Relaxed structures: R-3c IrF3(01-12) on Pnma SrCO3(101)

2 cells of IrF3(01-12) on 1 of SrCO3(101), with [2-1-10] along [010]; the film is strained by +4.5% and −3.8% in the plane and +0.1% along its normal. The learned potential PET-MAD placed the film on the substrate, for up to three pairs of terminations. DFT then relaxed up to 6 Å on each side of the interface, with the rest of the substrate held and the rest of the film rigid, and the same atoms of each slab alone.

The interface (16 C, 72 F, 24 Ir, 48 O and 16 Sr atoms), relaxed in r2SCAN+rVV10:
176
Lattice="5.1074 0 0 0 10.2787 0 0 0 53.76" pbc="T T F"
O 2.699 10.059 6.601
O 4.949 10.053 6.606
C 3.825 0.295 6.922
Sr 1.27 1.914 7.084
O 0.164 4.204 7.429
O 2.385 4.184 7.454
O 3.827 1.422 7.583
C 1.277 4.77 7.703
Sr 1.274 8.334 7.741
O 1.282 5.925 8.312
O 3.829 7.765 8.44
Sr 3.829 5.321 9.224
C 3.829 8.764 9.245
O 1.277 1.886 9.518
O 2.717 9.291 9.625
O 4.94 9.289 9.629
Sr 3.83 1.368 10.184
C 1.278 3.012 10.151
O 2.391 3.546 10.501
O 0.164 3.553 10.489
O 2.717 6.633 11.378
O 4.944 6.63 11.383
Sr 1.277 8.806 11.712
C 3.831 7.151 11.763
O 0.158 0.875 12.249
O 2.395 0.875 12.249
Sr 1.277 4.817 12.521
O 3.831 8.241 12.454
C 1.277 1.408 12.622
O 3.831 4.31 13.304
O 1.277 2.426 13.414
C 3.831 5.328 14.096
Sr 3.831 1.919 14.197
O 1.277 8.774 14.264
O 2.712 5.861 14.469
O 4.949 5.861 14.469
Sr 3.831 8.209 15.006
C 1.277 9.864 14.955
O 0.158 0.116 15.33
O 2.395 0.116 15.33
O 2.712 3.217 16.225
O 4.949 3.217 16.225
Sr 1.277 5.403 16.549
C 3.831 3.748 16.6
O 0.158 7.751 17.086
O 2.395 7.751 17.086
O 3.831 4.838 17.291
Sr 1.277 1.415 17.358
C 1.277 8.283 17.459
O 3.831 0.907 18.141
O 1.277 9.302 18.252
C 3.831 1.925 18.933
Sr 3.831 8.794 19.034
O 1.277 5.37 19.101
O 2.712 2.458 19.306
O 4.949 2.458 19.306
C 1.268 6.453 19.806
Sr 3.821 4.812 19.859
O 0.145 6.967 20.186
O 2.371 6.992 20.188
O 4.97 9.98 21.048
Sr 1.326 1.972 21.315
O 2.745 10.012 21.264
C 3.898 0.258 21.502
O 0.174 4.221 21.843
O 2.406 4.352 21.948
O 3.985 1.376 22.125
C 1.24 4.83 22.228
Sr 1.151 8.228 22.346
O 1.139 5.884 22.943
O 3.556 7.684 23.291
O 1.741 2.136 23.714
Sr 3.882 5.319 23.995
C 3.656 8.491 24.3
O 4.592 9.342 24.321
Sr 4.036 1.409 24.617
C 1.473 3.01 24.596
O 0.336 3.503 24.742
O 2.711 8.384 25.213
O 2.528 3.391 25.334
F 0.966 6.043 25.468
F 1.302 0.793 25.777
F 3.764 5.309 26.655
F 4.756 7.921 26.695
F 3.853 0.196 26.807
F 4.612 2.675 26.919
Ir 3.006 8.712 27.225
Ir 0.379 6.185 27.325
Ir 2.874 3.611 27.353
Ir 0.447 0.994 27.531
F 2.132 7.003 27.834
F 1.158 4.452 27.926
F 1.32 9.542 27.967
F 2.118 1.919 28.111
F 4.528 1.209 29.246
F 3.643 3.824 29.203
F 4.613 6.359 29.169
F 3.625 8.918 29.169
F 1.945 0.569 30.379
F 1.107 3.151 30.388
F 1.96 5.715 30.359
F 1.12 8.276 30.354
Ir 0.258 1.445 31.032
Ir 2.809 4.019 31.014
Ir 0.268 6.583 31.005
Ir 2.808 9.147 31
F 3.667 2.312 31.644
F 4.517 4.881 31.64
F 3.667 7.452 31.644
F 4.517 10.02 31.64
F 1.126 1.651 32.816
F 1.948 4.225 32.816
F 1.126 6.79 32.816
F 1.948 9.364 32.816
F 3.665 0.993 33.984
F 4.509 3.559 33.981
F 3.665 6.132 33.984
F 4.509 8.698 33.981
Ir 0.259 1.863 34.614
Ir 2.813 4.432 34.614
Ir 0.259 7.002 34.614
Ir 2.813 9.571 34.614
F 1.113 0.16 35.242
F 1.963 2.728 35.237
F 1.113 5.299 35.242
F 1.963 7.868 35.237
F 4.502 2.073 36.413
F 3.68 4.638 36.413
F 4.502 7.212 36.413
F 3.68 9.777 36.413
F 1.955 1.406 37.578
F 1.111 3.98 37.581
F 1.955 6.546 37.578
F 1.111 9.119 37.581
Ir 0.26 2.279 38.212
Ir 2.813 4.849 38.211
Ir 0.26 7.419 38.212
Ir 2.813 9.989 38.211
F 4.517 0.576 38.834
F 3.667 3.147 38.839
F 4.517 5.715 38.834
F 3.667 8.286 38.839
F 1.126 2.485 40.011
F 1.948 5.06 40.01
F 1.126 7.625 40.011
F 1.948 10.199 40.01
F 3.665 1.827 41.178
F 4.509 4.393 41.176
F 3.665 6.967 41.178
F 4.509 9.533 41.176
Ir 2.813 0.129 41.814
Ir 0.263 2.7 41.818
Ir 2.813 5.268 41.814
Ir 0.263 7.839 41.818
F 1.119 0.998 42.448
F 1.119 6.138 42.448
F 1.957 3.573 42.452
F 1.957 8.712 42.452
F 3.633 0.34 43.627
F 4.485 2.924 43.622
F 3.633 5.479 43.627
F 4.485 8.063 43.622
F 1.857 2.304 44.818
F 0.993 4.867 44.815
F 1.857 7.444 44.818
F 0.993 10.007 44.815
Ir 2.691 0.599 45.435
Ir 0.129 3.154 45.44
Ir 2.691 5.738 45.435
Ir 0.129 8.294 45.44
F 4.359 1.474 46.105
F 3.561 4.05 46.121
F 4.359 6.614 46.105
F 3.561 9.189 46.121
F 1.823 0.915 47.111
F 1.823 6.055 47.111

The strained slab of R-3c IrF3(01-12) alone (72 F and 24 Ir atoms), relaxed in r2SCAN+rVV10:
96
Lattice="5.1074 0 0 0 10.2787 0 0 0 34.56" pbc="T T F"
F 1.296 0.717 6.619
F 1.296 5.856 6.619
F 3.87 0.133 7.594
F 4.624 2.709 7.598
F 3.87 5.272 7.594
F 4.624 7.849 7.598
Ir 0.406 1.042 8.285
Ir 2.966 3.622 8.272
Ir 0.406 6.181 8.285
Ir 2.965 8.761 8.272
F 2.079 1.941 8.94
F 1.266 4.494 8.924
F 2.079 7.08 8.94
F 1.266 9.633 8.924
F 4.535 1.295 10.085
F 3.712 3.84 10.098
F 4.535 6.434 10.085
F 3.711 8.979 10.098
F 1.97 0.628 11.262
F 1.119 3.202 11.263
F 1.97 5.767 11.262
F 1.119 8.341 11.263
Ir 0.267 1.496 11.882
Ir 2.819 4.062 11.881
Ir 0.267 6.635 11.882
Ir 2.819 9.202 11.881
F 3.676 2.362 12.514
F 4.527 4.931 12.509
F 3.676 7.502 12.514
F 4.527 10.07 12.509
F 1.136 1.701 13.686
F 1.958 4.275 13.685
F 1.136 6.84 13.686
F 1.958 9.415 13.685
F 3.675 1.043 14.854
F 4.518 3.609 14.851
F 3.675 6.182 14.854
F 4.518 8.748 14.851
Ir 0.269 1.913 15.484
Ir 2.823 4.482 15.484
Ir 0.269 7.052 15.484
Ir 2.823 9.621 15.484
F 1.123 0.21 16.111
F 1.973 2.779 16.107
F 1.123 5.349 16.111
F 1.973 7.918 16.107
F 4.511 2.123 17.283
F 3.689 4.688 17.283
F 4.511 7.262 17.283
F 3.689 9.827 17.283
F 1.965 1.457 18.448
F 1.965 6.596 18.448
F 1.121 4.03 18.451
F 1.121 9.169 18.451
Ir 0.27 2.33 19.081
Ir 2.822 4.9 19.081
Ir 0.27 7.469 19.081
Ir 2.822 10.039 19.081
F 4.527 0.626 19.704
F 3.676 3.197 19.709
F 4.527 5.766 19.704
F 3.676 8.336 19.709
F 1.136 2.536 20.88
F 1.958 5.11 20.88
F 1.136 7.675 20.88
F 1.958 10.249 20.88
F 3.675 1.878 22.048
F 4.518 4.444 22.046
F 3.675 7.017 22.048
F 4.518 9.583 22.046
Ir 2.823 0.179 22.684
Ir 0.273 2.75 22.688
Ir 2.823 5.318 22.684
Ir 0.273 7.889 22.688
F 1.129 1.048 23.318
F 1.967 3.623 23.322
F 1.129 6.188 23.318
F 1.967 8.762 23.322
F 3.643 0.39 24.496
F 4.495 2.974 24.491
F 3.643 5.529 24.496
F 4.495 8.113 24.491
F 1.867 2.354 25.688
F 1.003 4.918 25.685
F 1.867 7.494 25.688
F 1.003 10.057 25.685
Ir 2.701 0.649 26.305
Ir 0.139 3.205 26.309
Ir 2.701 5.788 26.305
Ir 0.139 8.344 26.309
F 4.369 1.524 26.975
F 3.571 4.1 26.99
F 4.369 6.664 26.975
F 3.571 9.24 26.99
F 1.833 0.966 27.981
F 1.833 6.105 27.981
